Relaxed structures: Pnma Ir2Si(001) on Pnma PdSi(101)

4 cells of Ir2Si(001) on 3 of PdSi(101), with [010] along [10-1]; the film is strained by +4.6% and −2.8% in the plane and −0.6% along its normal. The learned potential PET-MAD placed the film on the substrate, for up to three pairs of terminations. DFT then relaxed up to 6 Å on each side of the interface, with the rest of the substrate held and the rest of the film rigid, and the same atoms of each slab alone.

The interface (64 Ir, 36 Pd and 68 Si atoms), relaxed in r2SCAN+rVV10:
168
Lattice="0 8.3156 0 -10.2335 0 0 0 0 40.32" pbc="T T F"
Si -7.678 1.481 7.239
Si -4.267 1.481 7.239
Si -0.856 1.481 7.239
Pd -7.68 3.896 7.164
Pd -4.269 3.896 7.164
Pd -0.858 3.896 7.164
Pd -9.388 8.047 7.177
Pd -5.977 8.047 7.177
Pd -2.566 8.047 7.177
Si -7.678 6.274 7.778
Si -4.267 6.274 7.778
Si -0.856 6.274 7.778
Si -9.384 4.335 8.711
Si -5.973 4.335 8.711
Si -2.562 4.335 8.711
Si -9.377 0.78 9.299
Si -5.966 0.78 9.299
Si -2.555 0.78 9.299
Pd -7.671 2.489 9.618
Pd -4.26 2.489 9.618
Pd -0.848 2.489 9.618
Pd -9.383 6.646 9.657
Pd -5.972 6.646 9.657
Pd -2.561 6.646 9.657
Pd -7.676 0.103 11.162
Pd -4.265 0.103 11.162
Pd -0.854 0.103 11.162
Pd -9.38 4.231 11.17
Pd -5.969 4.231 11.17
Pd -2.558 4.231 11.17
Si -7.676 5.992 11.412
Si -4.265 5.992 11.412
Si -0.854 5.992 11.412
Si -7.675 2.482 11.995
Si -4.264 2.482 11.995
Si -0.853 2.482 11.995
Si -9.381 0.513 12.869
Si -5.97 0.513 12.869
Si -2.558 0.513 12.869
Si -9.374 5.308 13.459
Si -5.966 5.32 13.465
Si -2.549 5.318 13.491
Pd -9.392 2.89 13.722
Pd -5.945 2.905 13.732
Pd -2.565 2.9 13.737
Pd -7.684 7.084 13.692
Pd -4.263 7.067 13.708
Pd -0.827 7.075 13.713
Pd -7.676 4.682 15.237
Pd -0.841 4.716 15.248
Pd -9.38 0.491 15.305
Pd -5.957 0.482 15.279
Pd -2.548 0.467 15.264
Pd -4.263 4.681 15.31
Si -7.652 2.25 15.488
Si -0.839 2.281 15.548
Si -4.267 2.253 15.595
Si -7.745 7.031 16.103
Si -0.791 7.036 16.174
Si -4.276 7.057 16.172
Si -2.563 5.105 17.034
Si -9.231 5.098 17.222
Si -5.994 5.102 17.153
Si -2.48 1.638 17.381
Si -9.29 1.658 17.53
Si -6.026 1.531 17.56
Pd -7.533 3.332 17.688
Pd -0.786 3.446 17.695
Pd -6.101 7.446 17.738
Pd -2.501 7.439 17.742
Pd -4.312 3.276 17.871
Pd -9.319 7.48 17.861
Ir -7.741 5.483 19.309
Ir -7.752 1.119 19.364
Ir -2.67 5.199 19.37
Ir -2.616 1.151 19.605
Si -10.086 5.138 19.637
Si -4.976 5.388 19.678
Si -10.161 1.034 19.783
Si -4.934 1.082 19.762
Ir -0.945 7.213 20.128
Ir -6.044 3.262 20.174
Ir -0.942 3.157 20.392
Ir -6.07 7.398 20.411
Ir -8.604 3.267 21.008
Ir -3.508 7.323 21.045
Ir -8.684 7.447 21.042
Ir -3.541 3.213 21.097
Si -7.569 5.319 21.831
Si -7.555 1.174 21.887
Si -2.414 5.306 21.893
Si -2.398 1.139 22.007
Ir -5.179 1.135 22.138
Ir -5.202 5.266 22.088
Ir -0.035 5.337 22.07
Ir -0.002 1.228 22.161
Ir -6.773 3.22 23.211
Ir -1.67 3.257 23.206
Ir -6.795 7.375 23.195
Ir -1.639 7.401 23.192
Si -4.402 7.378 23.348
Si -4.396 3.235 23.384
Si -9.491 3.253 23.352
Si -9.496 7.397 23.362
Ir -8.407 5.303 24.139
Ir -3.287 5.332 24.15
Ir -8.395 1.149 24.18
Ir -3.287 1.149 24.192
Ir -5.851 1.153 24.91
Ir -0.734 1.153 24.91
Ir -5.851 5.311 24.91
Ir -0.734 5.311 24.91
Si -6.959 3.223 25.683
Si -1.842 3.223 25.683
Si -6.959 7.381 25.683
Si -1.842 7.381 25.683
Ir -9.33 3.23 25.849
Ir -4.213 3.23 25.849
Ir -9.33 7.388 25.849
Ir -4.213 7.388 25.849
Ir -7.715 1.146 27.014
Ir -2.598 1.146 27.014
Ir -7.715 5.304 27.014
Ir -2.598 5.304 27.014
Si -10.084 1.155 27.179
Si -4.968 1.155 27.179
Si -10.084 5.313 27.179
Si -4.968 5.313 27.179
Ir -6.077 3.224 27.952
Ir -0.96 3.224 27.952
Ir -6.077 7.382 27.952
Ir -0.96 7.382 27.952
Ir -8.643 3.225 28.661
Ir -3.527 3.225 28.661
Ir -8.643 7.383 28.661
Ir -3.527 7.383 28.661
Si -7.549 1.145 29.493
Si -2.432 1.145 29.493
Si -7.549 5.303 29.493
Si -2.432 5.303 29.493
Ir -5.154 1.144 29.654
Ir -0.037 1.144 29.654
Ir -5.154 5.302 29.654
Ir -0.037 5.302 29.654
Ir -6.793 3.222 30.721
Ir -1.676 3.222 30.721
Ir -6.793 7.38 30.721
Ir -1.676 7.38 30.721
Si -9.502 3.225 30.895
Si -4.385 3.225 30.895
Si -9.502 7.383 30.895
Si -4.385 7.383 30.895
Ir -8.377 1.144 31.799
Ir -3.261 1.144 31.799
Ir -8.377 5.302 31.799
Ir -3.261 5.302 31.799
Ir -5.889 1.141 32.531
Ir -0.773 1.141 32.531
Ir -5.889 5.299 32.531
Ir -0.773 5.299 32.531
Si -7.096 3.221 33.135
Si -1.98 3.221 33.135
Si -7.096 7.379 33.135
Si -1.98 7.379 33.135
Ir -9.509 3.22 33.197
Ir -4.393 3.22 33.197
Ir -9.509 7.377 33.197
Ir -4.393 7.377 33.197

The strained slab of Pnma Ir2Si(001) alone (64 Ir and 32 Si atoms), relaxed in r2SCAN+rVV10:
96
Lattice="0 8.3156 0 -10.2335 0 0 0 0 26.88" pbc="T T F"
Ir -7.603 1.133 6.641
Ir -2.484 1.133 6.643
Ir -7.601 5.291 6.642
Ir -2.487 5.291 6.641
Si -9.998 1.133 6.708
Si -4.879 1.133 6.708
Si -9.996 5.291 6.708
Si -4.881 5.291 6.708
Ir -6.025 3.211 7.306
Ir -0.908 3.213 7.306
Ir -6.025 7.371 7.306
Ir -0.908 7.369 7.306
Ir -8.642 3.212 8.074
Ir -3.525 3.212 8.074
Ir -8.642 7.37 8.074
Ir -3.525 7.37 8.074
Si -7.528 1.134 8.944
Si -2.412 1.134 8.945
Si -7.528 5.291 8.945
Si -2.411 5.291 8.944
Ir -5.139 1.134 9.147
Ir -0.023 1.133 9.147
Ir -5.14 5.291 9.147
Ir -0.022 5.291 9.147
Ir -6.782 3.213 10.225
Ir -1.665 3.213 10.225
Ir -6.782 7.371 10.225
Ir -1.665 7.37 10.225
Si -9.506 3.212 10.359
Si -4.389 3.212 10.359
Si -9.506 7.37 10.359
Si -4.389 7.37 10.359
Ir -8.394 1.133 11.201
Ir -3.277 1.133 11.201
Ir -8.394 5.291 11.201
Ir -3.277 5.291 11.201
Ir -5.839 1.135 11.922
Ir -0.723 1.135 11.922
Ir -5.839 5.293 11.922
Ir -0.723 5.293 11.922
Si -6.947 3.205 12.695
Si -1.83 3.205 12.695
Si -6.947 7.363 12.695
Si -1.83 7.363 12.695
Ir -9.319 3.211 12.862
Ir -4.202 3.211 12.862
Ir -9.319 7.369 12.862
Ir -4.202 7.369 12.862
Ir -7.703 1.128 14.026
Ir -2.586 1.128 14.026
Ir -7.703 5.286 14.026
Ir -2.586 5.286 14.026
Si -10.073 1.137 14.191
Si -4.956 1.137 14.191
Si -10.073 5.295 14.191
Si -4.956 5.295 14.191
Ir -6.065 3.205 14.964
Ir -0.949 3.205 14.964
Ir -6.065 7.363 14.964
Ir -0.949 7.363 14.964
Ir -8.632 3.207 15.674
Ir -3.515 3.207 15.674
Ir -8.632 7.365 15.674
Ir -3.515 7.365 15.674
Si -7.537 1.127 16.506
Si -2.421 1.127 16.506
Si -7.537 5.285 16.506
Si -2.421 5.285 16.506
Ir -5.142 1.126 16.667
Ir -0.026 1.126 16.667
Ir -5.142 5.283 16.667
Ir -0.026 5.283 16.667
Ir -6.782 3.204 17.733
Ir -1.665 3.204 17.733
Ir -6.782 7.362 17.733
Ir -1.665 7.362 17.733
Si -9.49 3.207 17.907
Si -4.373 3.207 17.907
Si -9.49 7.365 17.907
Si -4.373 7.365 17.907
Ir -8.366 1.126 18.812
Ir -3.249 1.126 18.812
Ir -8.366 5.283 18.812
Ir -3.249 5.283 18.812
Ir -5.878 1.123 19.543
Ir -0.761 1.123 19.543
Ir -5.878 5.281 19.543
Ir -0.761 5.281 19.543
Si -7.085 3.202 20.147
Si -1.968 3.202 20.147
Si -7.085 7.36 20.147
Si -1.968 7.36 20.147
Ir -9.498 3.201 20.209
Ir -4.381 3.201 20.209
Ir -9.498 7.359 20.209
Ir -4.381 7.359 20.209
